Relaxed surfaces of Li2SnMgTe4 (I-4)

Miller indices refer to the conventional cell with roughly a = 6.4 Å, c = 12.4 Å. A slab's termination, or an adsorbate's site, needn't be the most stable one. Unless it was free, the lattice is the bulk crystal's, which may come from another functional.

A (101) slab (6 Li, 3 Mg, 3 Sn and 12 Te atoms), relaxed in r2SCAN+rVV10 with the first 12 atoms held:
24
Lattice="6.4597 0 0 -3.2299 7.0086 0 0 0 30.8245" pbc="T T F"
Mg 0 1.272 11.46
Te 1.579 6.17 12.199
Li 3.23 4.032 12.893
Te 1.629 1.871 13.631
Li 0 6.792 14.326
Te -1.579 4.694 15.041
Sn 0 2.543 15.759
Te 4.831 0.415 16.434
Mg 3.23 5.303 17.193
Te 1.579 3.193 17.932
Li 3.23 1.055 18.626
Te -1.601 5.902 19.364
Te 1.174 4.756 7.628
Li 3.104 6.506 7.824
Li 2.923 3.043 8.782
Te 1.701 0.675 9.3
Sn 0.035 5.479 10.026
Te 4.802 3.384 10.663
Li 0.037 3.899 20.186
Te 4.948 1.708 20.658
Sn 3.237 6.536 21.56
Te 1.556 4.517 22.346
Mg 2.883 2.126 22.401
Te 1.489 0.214 23.71

A (100) slab (8 Li, 4 Mg, 4 Sn and 16 Te atoms), relaxed in r2SCAN+rVV10:
32
Lattice="6.4597 0 0 0 12.44 0 0 0 27.3116" pbc="T T F"
Te 1.123 10.019 7.213
Te 5.596 8.091 7.476
Sn 0.679 6.002 8.85
Mg 3.218 9.135 8.948
Li 2.844 3.745 9.101
Li 0.415 11.949 9.059
Te 4.953 4.826 10.29
Te 1.575 1.656 10.351
Te 4.716 11.024 10.356
Te 1.763 7.731 10.784
Li 6.43 9.42 11.887
Mg 6.39 3.233 12.016
Sn 3.185 0.137 12.054
Li 3.427 6.154 12.18
Te 4.923 7.922 13.649
Te 1.593 10.896 13.561
Te 4.766 1.702 13.662
Te 1.637 4.676 13.75
Li 6.262 12.374 15.132
Sn 0.045 6.357 15.258
Mg 3.3 9.453 15.296
Li 3.259 3.2 15.424
Te 1.466 1.511 16.527
Te 4.974 4.804 16.955
Te 1.655 7.876 16.961
Te 4.736 11.046 17.021
Li 0.386 9.965 18.211
Li 2.814 5.729 18.253
Mg 0.012 2.916 18.363
Sn 2.551 12.222 18.462
Te 4.093 1.871 19.835
Te 2.107 3.799 20.099

A (101) slab (12 Li, 6 Mg, 6 Sn and 24 Te atoms), relaxed in r2SCAN+rVV10 with the first 26 atoms held:
48
Lattice="7.717 0 0 -2.3097 11.7334 0 0 0 31.5187" pbc="T T F"
Mg 3.859 5.335 11.46
Mg -1.155 11.201 11.46
Te -0.071 1.851 12.199
Te 2.633 7.717 12.199
Li 5.013 1.246 12.893
Li 0 7.113 12.893
Te 3.721 3.605 13.631
Te -1.292 9.471 13.631
Li 1.155 3.024 14.326
Li 3.859 8.891 14.326
Te -0.09 5.336 15.041
Te 2.614 11.203 15.041
Sn 5.013 4.802 15.759
Sn 0 10.669 15.759
Te 1.059 1.305 16.434
Te 3.763 7.172 16.434
Mg 6.168 0.714 17.193
Mg 1.155 6.58 17.193
Te 4.943 3.097 17.932
Te -0.071 8.963 17.932
Li 2.31 2.492 18.626
Li 5.013 8.359 18.626
Te 1.017 4.851 19.364
Te 3.721 10.717 19.364
Li 6.168 4.27 20.059
Li 1.155 10.137 20.059
Te 1.554 8.541 7.664
Li 7.227 0.204 7.839
Te 6.485 2.726 7.75
Li -0.75 7.644 8.722
Li 4.143 2.017 8.938
Te 2.601 4.216 9.264
Te 5.344 9.818 9.384
Sn 0.044 3.572 10.003
Sn 2.634 9.363 9.951
Te 3.782 0.045 10.771
Te 6.484 5.921 10.772
Te 4.841 6.58 20.736
Te 2.221 0.714 20.785
Sn 7.253 0.347 21.446
Sn 2.233 6.011 21.529
Te 0.981 8.414 22.203
Mg 3.427 2.566 22.371
Te 6.159 2.685 22.379
Mg 5.973 8.321 22.433
Te 2.266 4.547 23.804
Li 2.586 9.8 23.753
Te 5.123 10.515 23.789

A (112) slab (6 Li, 3 Mg, 3 Sn and 12 Te atoms), relaxed in r2SCAN+rVV10 with the first 8 atoms held:
24
Lattice="7.717 0 0 0 9.1354 0 0 0 22.6454" pbc="T T F"
Te 1.059 6.836 10.842
Te 4.943 0.035 10.884
Te 1.017 2.3 10.898
Te 4.924 4.533 10.91
Li 2.31 0 11.804
Li 6.168 2.284 11.804
Sn 2.31 4.568 11.804
Mg 6.168 6.852 11.804
Te 4.131 7.396 6.813
Te 7.628 0.94 7.074
Te 3.881 2.802 7.143
Li 1.512 7.888 7.141
Sn 5.082 0.474 8.053
Mg 1.37 2.961 8.24
Li 4.961 5.185 8.202
Te 0.257 5.706 8.41
Te 2.067 8.834 14.456
Mg 3.494 1.985 14.577
Te 6.166 2.112 14.586
Te 2.253 4.459 14.597
Te 6.149 6.835 14.572
Li 7.281 4.473 15.013
Li 3.584 6.76 15.117
Sn 7.332 9.024 15.998

A (213) slab (20 Li, 10 Mg, 10 Sn and 40 Te atoms), relaxed in r2SCAN+rVV10 with the first 30 atoms held:
80
Lattice="14.4444 0 0 -2.8889 15.1613 0 0 0 26.1718" pbc="T T F"
Te 3.649 0.768 11.021
Te 2.205 8.348 11.021
Mg 0 6.68 11.308
Mg -1.444 14.261 11.308
Te 5.06 5.032 11.623
Te 3.615 12.613 11.623
Li 2.889 3.303 11.901
Li 1.444 10.883 11.901
Te 7.906 1.598 12.213
Te 6.462 9.178 12.213
Li 4.333 7.506 12.493
Li 2.889 15.087 12.493
Te 9.385 5.814 12.745
Te 7.94 13.394 12.745
Sn 7.222 4.128 13.086
Sn 5.778 11.709 13.086
Te 12.316 2.419 13.392
Te 10.872 10 13.392
Mg 10.111 0.751 13.678
Mg 8.667 8.332 13.678
Te -0.718 6.683 13.993
Te -2.163 14.264 13.993
Li 11.556 4.954 14.271
Li 10.111 12.535 14.271
Te 2.128 3.249 14.584
Te 0.684 10.83 14.584
Li 0 1.577 14.864
Li -1.444 9.157 14.864
Te 3.607 7.465 15.116
Te 2.163 15.046 15.116
Te 3.384 10.456 7.251
Te 2.162 13.761 7.281
Te 2.935 5.739 7.414
Li 9.257 13.816 7.792
Te 6.672 2.763 7.928
Li 0.334 5.379 8.092
Li 1.029 11.417 8.28
Te 6.395 7.578 8.387
Te 6.632 14.093 8.358
Sn 4.959 0.854 8.646
Sn 3.678 8.101 8.607
Mg 5.33 5.058 8.822
Mg 4.429 12.612 8.82
Te 10.993 3.324 8.923
Te 9.66 11.059 8.982
Li 8.989 1.427 9.437
Te 12.294 7.554 9.772
Li 7.606 9.527 9.761
Te 10.676 15.012 9.961
Li 10.377 5.621 10.206
Li 8.371 13.197 10.192
Te 0.663 4.081 10.397
Te -0.654 11.768 10.391
Sn 12.868 2.448 10.67
Sn 11.588 10.093 10.672
Sn 1.497 5.754 15.382
Sn 0.025 13.362 15.432
Te 6.58 4.032 15.79
Te 4.91 11.393 15.809
Mg 4.278 2.464 16.113
Li 6.008 6.638 16.249
Li 4.471 14.038 16.225
Mg 2.484 9.716 16.263
Te 9.411 0.616 16.377
Te 8.223 8.238 16.456
Li 9.029 3.225 16.767
Li 7.381 10.759 16.818
Te 11.055 5.027 17.04
Te 9.393 12.527 16.994
Te 13.671 1.352 17.49
Te 12.397 9.241 17.451
Mg 13.418 3.989 17.829
Mg 11.87 11.952 17.815
Te 1.46 5.342 18.231
Te 0.529 8.523 18.248
Te -0.294 13.361 18.186
Sn 8.484 14.961 18.323
Li 1.671 0.818 18.386
Sn 10.178 7.389 18.396
Te 3.191 3.089 18.639

A (103) slab (6 Li, 3 Mg, 3 Sn and 12 Te atoms), relaxed in r2SCAN+rVV10 with the first 10 atoms held:
24
Lattice="6.4597 0 0 -3.2299 11.5142 0 0 0 24.314" pbc="T T F"
Te 1.601 7.257 10.175
Sn 3.23 9.438 10.65
Te 4.881 0.147 11.097
Li 0 2.322 11.522
Te 4.858 4.478 11.959
Li 0 6.72 12.394
Te -1.651 8.92 12.857
Mg 0 11.118 13.267
Te 1.601 1.821 13.664
Sn 3.23 4.002 14.139
Sn 0.831 4.412 7.039
Te 4.786 5.526 7.467
Te -1.949 10.015 8.335
Li -0.407 7.808 8.366
Li 2.872 0.519 9.181
Te 1.503 2.936 9.346
Mg 3.283 5.034 9.744
Te 1.873 6.385 14.48
Li 3.468 8.597 15.18
Te 1.296 10.226 15.577
Li -0.392 1.528 15.666
Mg -0.325 6.199 16.056
Te 4.732 3.821 16.467
Te -0.726 8.828 16.929

A (211) slab (8 Li, 4 Mg, 4 Sn and 16 Te atoms), relaxed in r2SCAN+rVV10 with the first 12 atoms held:
32
Lattice="7.717 0 0 -0.3939 11.9521 0 0 0 25.2255" pbc="T T F"
Li 6.168 5.932 10.677
Te 3.602 6.762 11.038
Li 5.013 1.657 11.381
Te 2.381 2.493 11.765
Mg 3.465 9.334 12.084
Te 0.857 10.229 12.437
Sn 2.31 5.059 12.788
Te 7.413 5.898 13.097
Li 1.155 0.784 13.491
Te 6.306 1.614 13.852
Li 7.323 8.461 14.195
Te 4.69 9.297 14.579
Te 2.489 4.293 7.372
Sn 5.252 4.788 7.443
Te 1.096 0.005 8.123
Li 3.288 11.334 8.149
Te 7.097 7.697 8.713
Li 1.797 6.446 8.911
Mg 1.203 2.637 9.2
Te 6.251 3.353 9.631
Sn 7.348 10.144 9.924
Te 4.742 11.059 10.345
Mg 6.15 4.135 14.973
Te 3.537 5.175 15.29
Sn 4.597 11.889 15.492
Te 2.452 0.85 15.981
Li 2.84 7.812 16.008
Li 1.93 3.423 16.694
Te 0.381 8.204 16.865
Mg 0.487 10.795 16.954
Te 7.006 3.247 17.609
Te 6.439 0.532 17.9
